Relaxed crystal structures

CdAl2SiAs4 (I-4), relaxed in r2SCAN:
{"group": "I-4", "cell": {"a": 5.705, "c": 11.478}, "sites": [["Al", "2a", 0, 0, 0], ["Si", "2b", 0, 0, 0.5], ["Al", "2c", 0, 0.5, 0.25], ["Cd", "2d", 0, 0.5, 0.75], ["As", "8g", 0.2461, 0.2704, 0.1184]]}

CdAl3As3Se (R3m), relaxed in r2SCAN:
{"group": "R3m", "cell": {"a": 8.192, "c": 9.939}, "sites": [["Cd", "3a", 0, 0, 0], ["Se", "3a", 0, 0, 0.2729], ["Al", "9b", 0.1706, -0.1706, 0.3489], ["As", "9b", -0.1739, 0.1739, -0.0728]]}

AgCd2AlTe4 (I-4), relaxed in r2SCAN:
{"group": "I-4", "cell": {"a": 6.402, "c": 12.838}, "sites": [["Cd", "2a", 0, 0, 0], ["Al", "2b", 0, 0, 0.5], ["Cd", "2c", 0, 0.5, 0.25], ["Ag", "2d", 0, 0.5, 0.75], ["Te", "8g", 0.2676, 0.2616, 0.1211]]}

AgCdZnAlTe4 (I-4), relaxed in r2SCAN:
{"group": "I-4", "cell": {"a": 6.363, "c": 12.325}, "sites": [["Ag", "2a", 0, 0, 0], ["Al", "2b", 0, 0, 0.5], ["Cd", "2c", 0, 0.5, 0.25], ["Zn", "2d", 0, 0.5, 0.75], ["Te", "8g", 0.273, 0.2487, 0.1228]]}

CuCdZnAlTe4 (I-4), relaxed in r2SCAN:
{"group": "I-4", "cell": {"a": 6.193, "c": 12.31}, "sites": [["Cu", "2a", 0, 0, 0], ["Al", "2b", 0, 0, 0.5], ["Cd", "2c", 0, 0.5, 0.25], ["Zn", "2d", 0, 0.5, 0.75], ["Te", "8g", 0.259, 0.2351, 0.1173]]}

CuCdZnAlTe4 (Pc), relaxed in r2SCAN:
{"group": "Pn", "cell": {"a": 8.704, "b": 7.534, "c": 7.179, "beta": 90.02}, "sites": [["Cu", "2a", 0, 0.84, 0], ["Al", "2a", 0.5011, 0.8309, -0.0017], ["Cd", "2a", 0.2511, 0.3337, 0.0024], ["Zn", "2a", 0.7482, 0.3266, 0.0002], ["Te", "2a", 0.0105, 0.8456, 0.3601], ["Te", "2a", 0.4892, 0.8428, 0.3655], ["Te", "2a", 0.2553, 0.3347, 0.3964], ["Te", "2a", 0.7457, 0.3125, 0.3705]]}
